Relaxed structures: Pnnm PtGe2(010) on R-3m Sr3V2O8(01-12)

5 cells of PtGe2(010) on 2 of Sr3V2O8(01-12), with [100] along [2-1-10]; the film is strained by +1.3% and −3.1% in the plane and +1.1% along its normal. The learned potential PET-MAD placed the film on the substrate, for up to three pairs of terminations. DFT then relaxed up to 6 Å on each side of the interface, with the rest of the substrate held and the rest of the film rigid, and the same atoms of each slab alone.

The interface (40 Ge, 80 O, 20 Pt, 30 Sr and 20 V atoms), relaxed in r2SCAN+rVV10:
190
Lattice="5.5787 0 0 0 14.8892 0 0 0 48" pbc="T T F"
O 2.357 3.592 6.821
O 2.357 11.036 6.821
Sr 0.085 2.872 7.469
Sr 0.085 10.316 7.469
O 2.166 6.242 7.591
O 2.166 13.687 7.591
V 2.667 4.714 8.046
V 2.667 12.159 8.046
O 4.34 4.606 8.597
O 4.34 12.051 8.597
O 4.301 1.289 8.863
O 4.301 8.733 8.863
O 1.394 1.445 8.982
O 1.394 8.89 8.982
Sr 0.251 6.611 9.175
Sr 0.251 14.056 9.175
O 1.555 4.329 9.339
O 1.555 11.774 9.339
V 2.867 1.159 9.796
V 2.867 8.603 9.796
O 2.736 7.092 10.573
O 2.736 14.536 10.573
Sr 0.032 2.866 10.82
Sr 0.032 10.311 10.82
O 2.986 2.357 11.019
O 2.986 9.801 11.019
O 5.513 5.377 11.361
O 5.513 12.822 11.361
Sr 2.804 4.875 11.604
Sr 2.804 12.32 11.604
O 0.037 0.682 11.834
O 0.037 8.126 11.834
V 0 6.603 12.56
V 0 14.047 12.56
O 1.395 3.368 13.219
O 4.183 3.368 13.219
O 1.395 10.813 13.219
O 4.183 10.813 13.219
Sr 2.789 1.174 13.379
Sr 2.789 8.618 13.379
O 1.395 6.424 13.54
O 4.183 6.424 13.54
O 1.395 13.869 13.54
O 4.183 13.869 13.54
V 0 3.189 14.198
V 0 10.634 14.198
O 0 1.658 14.933
O 0 9.102 14.933
Sr 2.789 4.953 15.138
Sr 2.789 12.397 15.138
O 0 4.414 15.398
O 0 11.859 15.398
O 2.789 0.024 15.716
O 2.789 7.469 15.716
Sr 0 6.93 15.976
Sr 0 14.374 15.976
O 2.789 2.78 16.181
O 2.789 10.225 16.181
V 2.789 1.248 16.916
V 2.789 8.693 16.916
O 1.394 5.458 17.574
O 4.185 5.458 17.574
O 1.394 12.903 17.574
O 4.185 12.903 17.574
Sr 0 3.264 17.735
Sr 0 10.709 17.735
O 1.394 1.07 17.895
O 4.185 1.07 17.895
O 1.394 8.514 17.895
O 4.185 8.514 17.895
V 2.789 5.28 18.554
V 2.789 12.724 18.554
O 2.789 3.748 19.289
O 2.789 11.193 19.289
Sr 0 7.043 19.494
Sr 0 14.488 19.494
O 2.789 6.504 19.753
O 2.789 13.949 19.753
O 0 2.114 20.072
O 0 9.559 20.072
Sr 2.789 1.576 20.331
Sr 2.789 9.02 20.331
O 0 4.87 20.536
O 0 12.315 20.536
V 0 3.339 21.271
V 0 10.783 21.271
O 1.395 0.104 21.93
O 4.183 0.104 21.93
O 1.395 7.549 21.93
O 4.183 7.549 21.93
Sr 2.789 5.354 22.09
Sr 2.789 12.799 22.09
O 1.395 3.16 22.251
O 4.183 3.16 22.251
O 1.395 10.605 22.251
O 4.183 10.605 22.251
V 0 7.37 22.91
V 0 14.815 22.91
O 5.557 13.27 23.588
O 5.551 5.856 23.653
Sr 2.772 1.658 23.806
Sr 2.769 9.101 23.786
O 0.065 1.121 24.147
O 0.086 8.598 24.107
O 2.627 4.201 24.427
O 2.616 11.638 24.442
Sr 5.543 11.125 24.723
Sr 5.574 3.675 24.752
O 2.819 6.93 24.887
O 2.908 14.384 24.95
V 2.747 5.404 25.643
V 2.702 12.847 25.658
O 3.953 9.481 26.044
O 3.872 2.191 26.052
Sr 5.428 7.335 26.286
O 4.239 5.136 26.442
Sr 5.248 14.88 26.415
O 4.136 12.552 26.536
O 1.236 12.765 26.544
O 1.314 5.265 26.566
O 1.141 2.127 26.785
O 1.222 9.492 26.794
V 2.774 2.133 27.349
V 2.845 9.171 27.294
O 3.143 7.567 27.898
O 3.309 0.696 28.201
Sr 5.549 11.334 28.189
Sr 0.006 3.975 28.275
O 3.042 3.459 28.41
O 3.354 10.21 28.593
Ge 2.784 7.043 29.854
Ge 2.827 12.802 29.879
Ge 2.819 0.616 30.081
Ge 2.657 3.803 30.417
Ge 2.869 9.928 30.427
Pt 1.039 5.637 30.76
Pt 1.03 2.028 30.863
Pt 0.999 8.444 30.864
Pt 0.945 14.111 30.941
Pt 1.034 11.391 31.009
Ge 4.683 6.901 31.544
Ge 4.941 3.833 31.631
Ge 4.689 0.787 31.651
Ge 4.59 12.75 31.688
Ge 4.823 9.86 31.819
Ge 1.874 5.331 33.136
Ge 1.877 2.382 33.2
Ge 1.877 8.296 33.22
Ge 1.854 14.253 33.238
Ge 1.903 11.3 33.355
Pt 3.79 3.859 33.935
Pt 3.731 6.795 33.936
Pt 3.718 0.885 33.954
Pt 3.764 9.764 34.026
Pt 3.757 12.822 34.033
Ge 0.011 2.349 34.807
Ge 0.037 5.346 34.788
Ge 0.005 8.267 34.824
Ge 5.576 14.3 34.838
Ge 5.551 11.301 34.854
Ge 2.797 0.867 36.29
Ge 2.797 3.845 36.29
Ge 2.797 6.822 36.29
Ge 2.797 9.8 36.29
Ge 2.797 12.778 36.29
Pt 0.962 2.355 37.128
Pt 0.962 5.333 37.128
Pt 0.962 8.311 37.128
Pt 0.962 11.289 37.128
Pt 0.962 14.267 37.128
Ge 4.67 0.865 37.914
Ge 4.67 3.843 37.914
Ge 4.67 6.821 37.914
Ge 4.67 9.799 37.914
Ge 4.67 12.776 37.914
Ge 1.914 2.352 39.462
Ge 1.914 5.33 39.462
Ge 1.914 8.307 39.462
Ge 1.914 11.285 39.462
Ge 1.914 14.263 39.462
Pt 3.802 0.863 40.191
Pt 3.802 3.841 40.191
Pt 3.802 6.819 40.191
Pt 3.802 9.797 40.191
Pt 3.802 12.775 40.191
Ge 0.046 2.357 41.124
Ge 0.046 5.335 41.124
Ge 0.046 8.313 41.124
Ge 0.046 11.291 41.124
Ge 0.046 14.269 41.124

The strained slab of Pnnm PtGe2(010) alone (40 Ge and 20 Pt atoms), relaxed in r2SCAN+rVV10:
60
Lattice="5.5787 0 0 0 14.8892 0 0 0 25.6" pbc="T T F"
Ge 2.847 0.599 7.23
Ge 2.847 7.032 7.23
Ge 2.882 9.802 7.275
Ge 2.882 12.72 7.274
Ge 2.65 3.816 8.059
Pt 1.059 1.948 8.316
Pt 1.059 5.684 8.316
Pt 1.037 8.462 8.303
Pt 1.056 11.261 8.251
Pt 1.036 14.06 8.304
Ge 5.044 3.816 8.927
Ge 4.646 0.675 8.959
Ge 4.647 6.958 8.959
Ge 4.666 9.825 8.972
Ge 4.666 12.697 8.972
Ge 1.905 11.262 10.536
Ge 1.92 2.287 10.576
Ge 1.92 5.348 10.577
Ge 1.903 8.308 10.561
Ge 1.903 14.216 10.561
Pt 3.795 3.817 11.224
Pt 3.775 0.806 11.316
Pt 3.775 6.828 11.316
Pt 3.767 9.79 11.316
Pt 3.767 12.734 11.316
Ge 0.02 2.32 12.137
Ge 0.02 5.315 12.137
Ge 0.036 11.262 12.145
Ge 0.028 8.299 12.153
Ge 0.028 14.225 12.153
Ge 2.814 0.84 13.619
Ge 2.814 3.817 13.619
Ge 2.814 6.795 13.619
Ge 2.814 9.773 13.619
Ge 2.814 12.751 13.619
Pt 0.979 2.328 14.456
Pt 0.979 5.306 14.456
Pt 0.979 8.284 14.456
Pt 0.979 11.261 14.456
Pt 0.979 14.239 14.456
Ge 4.688 0.838 15.243
Ge 4.688 3.816 15.243
Ge 4.688 6.794 15.243
Ge 4.688 9.771 15.243
Ge 4.688 12.749 15.243
Ge 1.932 2.325 16.79
Ge 1.932 5.302 16.79
Ge 1.932 8.28 16.79
Ge 1.932 11.258 16.79
Ge 1.932 14.236 16.79
Pt 3.819 0.836 17.52
Pt 3.819 3.814 17.52
Pt 3.819 6.792 17.52
Pt 3.819 9.77 17.52
Pt 3.819 12.747 17.52
Ge 0.064 2.33 18.453
Ge 0.064 5.308 18.453
Ge 0.064 8.286 18.453
Ge 0.064 11.264 18.453
Ge 0.064 14.242 18.453
